Relaxed surfaces of Cu4Se3S (P63/mmc)

Miller indices refer to the conventional cell with roughly a = 7.7 Å, c = 17.2 Å. A slab's termination, or an adsorbate's site, needn't be the most stable one. Unless it was free, the lattice is the bulk crystal's, which may come from another functional.

A (0001) slab (24 Cu, 6 S and 18 Se atoms), relaxed in r2SCAN+rVV10 with the first 16 atoms held:
48
Lattice="7.7914 0 0 -3.8957 6.7475 0 0 0 28.896" pbc="T T F"
Se 0 0 12.53
Se 3.896 0.004 12.527
Se 1.951 3.372 12.527
Se 5.84 3.372 12.527
Cu 0 4.498 13.193
Cu 1.945 1.123 13.299
Cu 5.847 1.123 13.299
Cu 3.896 4.502 13.299
S 1.97 1.137 15.597
S 5.821 1.137 15.597
Cu 0 2.147 15.597
Cu 3.896 2.249 15.597
Se 0 4.498 15.597
S 3.896 4.473 15.597
Cu -2.036 5.674 15.597
Cu 2.036 5.674 15.597
Se 3.896 2.249 6.944
S 0 2.275 7.049
S -1.925 5.61 7.049
S 1.925 5.61 7.049
Cu 1.865 1.077 7.208
Cu 5.926 1.077 7.208
Cu 0 4.498 7.162
Cu 3.896 4.594 7.208
Cu 0 2.246 9.292
Cu 3.896 2.249 9.31
Cu -1.951 5.625 9.292
Cu 1.951 5.625 9.292
Se 0 0 10.149
Se 3.896 0.005 10.142
Se 1.952 3.371 10.142
Se 5.839 3.371 10.142
Cu 1.951 1.126 17.864
Cu 5.841 1.126 17.864
Cu 3.896 4.495 17.864
Cu 0 4.498 17.971
Se 0 0 18.637
Se 3.896 0.008 18.671
Se 1.955 3.37 18.671
Se 5.837 3.37 18.671
Se 0 0 21.1
Se 3.896 0.003 21.145
Se 1.951 3.372 21.145
Se 5.841 3.372 21.145
Cu 0 2.249 21.272
Cu 3.896 2.249 21.307
Cu -1.948 5.623 21.272
Cu 1.948 5.623 21.272

A (10-11) slab (48 Cu, 12 S and 36 Se atoms), relaxed in r2SCAN+rVV10 with the first 36 atoms held:
96
Lattice="7.7914 0 0 3.8957 18.3404 0 0 0 27.7343" pbc="T T F"
S 3.896 8.574 11.277
Se 7.791 8.584 11.253
Cu 5.755 17.735 11.3
Cu 9.828 17.735 11.3
Cu 3.896 10.722 12.095
Cu 7.791 10.819 12.137
Cu 5.84 14.79 12.497
Cu 9.742 14.79 12.497
Cu 3.896 7.756 13.344
Se 3.896 1.853 13.432
Se 7.791 1.852 13.427
Cu 7.791 7.718 13.439
Se 5.84 11.024 13.43
Se 9.743 11.024 13.43
S 5.866 16.922 13.356
S 9.717 16.922 13.356
Cu 1.945 5.205 13.546
Cu 5.847 5.205 13.546
Cu 1.945 0.723 14.188
Cu 5.847 0.723 14.188
Se 3.896 4.075 14.302
Se 7.791 4.076 14.307
Se 5.847 13.245 14.304
Se 9.736 13.245 14.304
Cu 3.896 16.55 14.295
S 1.97 7.347 14.378
S 5.821 7.347 14.378
Cu 7.791 16.513 14.39
Cu 5.847 9.479 15.237
Cu 9.736 9.479 15.237
Cu 3.896 13.45 15.597
Cu 7.791 13.547 15.639
Cu 1.859 6.534 16.434
Cu 5.932 6.534 16.434
Se 3.896 15.685 16.481
S 7.791 15.694 16.458
Se 7.791 6.688 7.798
Se 3.896 6.664 7.868
Cu 1.958 7.865 8
Cu 5.834 7.865 8
Cu 7.791 9.235 8.213
S 5.856 10.349 8.202
S 9.727 10.349 8.202
Cu 3.896 9.269 8.258
Se 5.819 14.835 8.253
Se 9.764 14.835 8.253
Cu 5.842 12.565 8.926
Cu 9.74 12.565 8.926
Cu 7.791 15.758 9.165
Cu 3.896 15.856 9.233
Cu 7.791 6.285 10.146
Cu 3.896 6.387 10.248
Cu 2.058 9.317 10.232
Cu 5.734 9.317 10.232
S 3.896 18.007 10.174
Se 7.791 18.008 10.181
Se 1.943 3.044 10.269
Se 5.848 3.044 10.269
Se 3.896 12.333 10.34
Se 7.791 12.353 10.344
Cu 7.791 1.832 10.982
Cu 3.896 1.933 11.017
Se 1.94 5.245 11.139
Se 5.851 5.245 11.139
Se 3.896 14.528 11.267
Se 7.791 14.548 11.26
Se 3.896 9.721 16.475
Se 7.791 9.74 16.467
Se 1.94 0.683 16.595
Se 5.851 0.683 16.595
Cu 3.896 3.995 16.717
Cu 7.791 4.096 16.753
Se 3.896 11.915 17.391
Se 7.791 11.935 17.394
Se 1.943 2.885 17.466
Se 5.848 2.885 17.466
Cu 5.953 14.951 17.502
Cu 9.629 14.951 17.502
Cu 7.791 17.882 17.486
Se 3.896 6.261 17.553
S 7.791 6.262 17.56
Cu 3.896 17.984 17.588
Cu 7.791 8.412 18.502
Cu 3.896 8.511 18.569
Cu 5.845 11.703 18.808
Cu 9.738 11.703 18.808
Se 5.868 9.434 19.481
Se 9.714 9.434 19.481
S 5.831 13.92 19.532
S 9.752 13.92 19.532
Cu 3.896 15.033 19.521
Cu 7.791 14.999 19.477
Cu 5.853 16.404 19.734
Cu 9.729 16.404 19.734
Se 3.896 17.581 19.936
Se 7.791 17.605 19.866

A (10-12) slab (48 Cu, 12 S and 36 Se atoms), relaxed in r2SCAN+rVV10 with the first 36 atoms held:
96
Lattice="7.7914 0 0 0 21.7476 0 0 0 24.7226" pbc="T T F"
Cu 3.896 6.75 10.73
Cu 0 6.835 10.793
Cu 1.945 12.529 11.004
Cu 5.847 12.529 11.004
Se 1.944 5.528 11.2
Se 5.847 5.528 11.2
Se 1.944 16.404 11.197
Se 5.847 16.404 11.197
Cu 1.859 9.364 11.3
Cu 5.932 9.364 11.3
S 1.926 20.198 11.35
S 5.866 20.198 11.35
Cu 3.896 19.572 12.142
S 0 8.619 12.242
Se 3.896 8.634 12.222
Cu 0 19.508 12.222
Se 0 1.561 12.366
Se 3.896 1.562 12.361
Se 0 12.435 12.361
Se 3.896 12.44 12.36
Cu 3.896 16.228 12.494
Cu 0 16.308 12.562
Cu 1.951 0.262 12.764
Cu 5.84 0.262 12.764
Cu 1.951 4.738 13.443
Cu 5.84 4.738 13.443
Cu 0 10.439 13.645
Cu 3.896 10.519 13.713
Se 0 3.438 13.841
Se 3.896 3.438 13.846
Se 0 14.311 13.846
Se 3.896 14.307 13.847
Cu 0 7.239 13.985
S 0 18.128 13.965
Se 3.896 18.113 13.985
Cu 3.896 7.175 14.066
Se 0 5.717 6.881
Se 3.896 5.699 6.869
Cu 1.947 4.854 7.8
Cu 5.845 4.854 7.8
Se 3.896 17.916 8.119
Se 0 18.064 8.258
Se 0 0.457 8.548
Se 0 7.53 8.481
Se 3.896 7.529 8.455
S 3.896 0.523 8.611
Cu 1.942 8.787 8.731
Cu 5.849 8.787 8.731
Cu 3.896 20.077 8.867
Cu 3.896 15.74 8.992
Cu 0 15.848 8.982
S 1.998 10.935 9.333
S 5.793 10.935 9.333
Se 1.924 14.575 9.621
Se 5.867 14.575 9.621
Cu 2.023 18.389 9.573
Cu 5.768 18.389 9.573
Cu 2.011 21.615 9.589
Cu 5.78 21.615 9.589
Cu 0 20.005 9.661
Se 1.945 3.594 9.752
Se 5.847 3.594 9.752
Cu 0 10.314 9.902
Cu 0 2.242 10.081
Cu 3.896 2.23 10.083
Cu 3.896 10.127 10.113
S 1.931 6.564 14.752
S 5.861 6.564 14.752
Cu 3.896 20.287 14.767
Cu 1.833 17.338 14.949
Cu 5.959 17.338 14.949
Cu 0 20.135 14.856
Se 1.935 10.354 15.084
Se 5.857 10.354 15.084
Se 1.926 21.418 15.097
Se 5.866 21.418 15.097
Cu 1.929 14.144 15.238
Cu 5.862 14.144 15.238
Cu 0 2.305 15.883
Cu 3.896 2.87 16.148
Cu 0 15.343 16.322
Cu 2.045 8.344 16.356
Cu 5.746 8.344 16.356
Cu 3.896 15.116 16.369
Se 1.86 12.174 16.532
Se 5.931 12.174 16.532
Se 2.002 1.485 16.66
Se 5.789 1.485 16.66
S 1.985 16.055 16.734
S 5.807 16.055 16.734
Cu 2.385 5.89 16.942
Cu 5.406 5.89 16.942
Se 0 8.13 17.648
S 3.896 4.453 17.668
Se 3.896 7.705 17.722
Se 0 5.792 17.807

A (10-10) slab (48 Cu, 12 S and 36 Se atoms), relaxed in r2SCAN+rVV10 with the first 48 atoms held:
96
Lattice="7.7914 0 0 0 17.0541 0 0 0 28.8107" pbc="T T F"
Cu 3.896 4.264 11.466
Cu 0 4.264 11.568
Cu 0 10.387 11.568
Cu 3.896 10.492 11.565
Se 0 12.791 11.568
S 3.896 12.791 11.594
Cu 3.896 15.089 11.565
Cu 0 15.194 11.568
Se 1.944 1.194 12.691
Se 5.847 1.194 12.691
Se 1.944 7.333 12.691
Se 5.847 7.333 12.691
Se 1.951 9.721 12.695
Se 5.84 9.721 12.695
Se 1.951 15.86 12.695
Se 5.84 15.86 12.695
Cu 3.896 1.86 13.818
Cu 0 1.965 13.821
S 0 4.264 13.792
Se 3.896 4.264 13.818
Cu 0 6.562 13.821
Cu 3.896 6.667 13.818
Cu 3.896 12.791 13.818
Cu 0 12.791 13.92
Cu 1.945 10.492 14.944
Cu 5.847 10.492 14.944
S 1.97 12.791 14.929
S 5.821 12.791 14.929
Cu 1.945 15.089 14.944
Cu 5.847 15.089 14.944
Cu 1.859 4.264 14.993
Cu 5.932 4.264 14.993
Se 0 1.196 16.067
Se 3.896 1.194 16.071
Se 0 7.331 16.067
Se 3.896 7.333 16.071
Se 0 9.723 16.067
Se 3.896 9.721 16.063
Se 0 15.858 16.067
Se 3.896 15.86 16.063
Cu 1.859 12.791 17.14
Cu 5.932 12.791 17.14
Cu 1.945 1.965 17.189
Cu 5.847 1.965 17.189
S 1.97 4.264 17.204
S 5.821 4.264 17.204
Cu 1.945 6.562 17.189
Cu 5.847 6.562 17.189
Cu 3.896 12.791 7.16
Cu 0 12.791 7.656
S 2.025 12.791 8.064
S 5.767 12.791 8.064
Cu 1.933 10.692 8.779
Cu 5.859 10.692 8.779
Cu 1.933 14.889 8.779
Cu 5.859 14.889 8.779
Se 0 1.338 9.237
Se 0 7.189 9.237
Se 3.896 1.305 9.264
Se 3.896 7.222 9.264
Se 0 9.558 9.338
Se 3.896 9.593 9.343
Se 0 16.023 9.338
Se 3.896 15.988 9.343
Cu 1.946 2 10.408
Cu 5.845 2 10.408
Cu 1.946 6.527 10.408
Cu 5.845 6.527 10.408
Cu 2.047 12.791 10.378
Cu 5.744 12.791 10.378
S 1.928 4.264 10.562
S 5.863 4.264 10.562
Cu 0 4.264 18.3
Cu 3.896 4.264 18.303
Cu 3.896 10.417 18.349
Cu 0 10.522 18.343
S 0 12.791 18.274
Se 3.896 12.791 18.254
Cu 0 15.059 18.343
Cu 3.896 15.164 18.349
Se 1.953 1.061 19.405
Se 5.838 1.061 19.405
Se 1.953 7.466 19.405
Se 5.838 7.466 19.405
Se 1.941 9.831 19.504
Se 5.85 9.831 19.504
Se 1.941 15.751 19.504
Se 5.85 15.751 19.504
Cu 0 2.139 19.927
Cu 0 6.388 19.927
Cu 3.896 2.159 19.975
Cu 3.896 6.368 19.975
S 3.896 4.264 20.612
Se 0 4.264 20.848
Cu 2.064 4.264 21.573
Cu 5.727 4.264 21.573
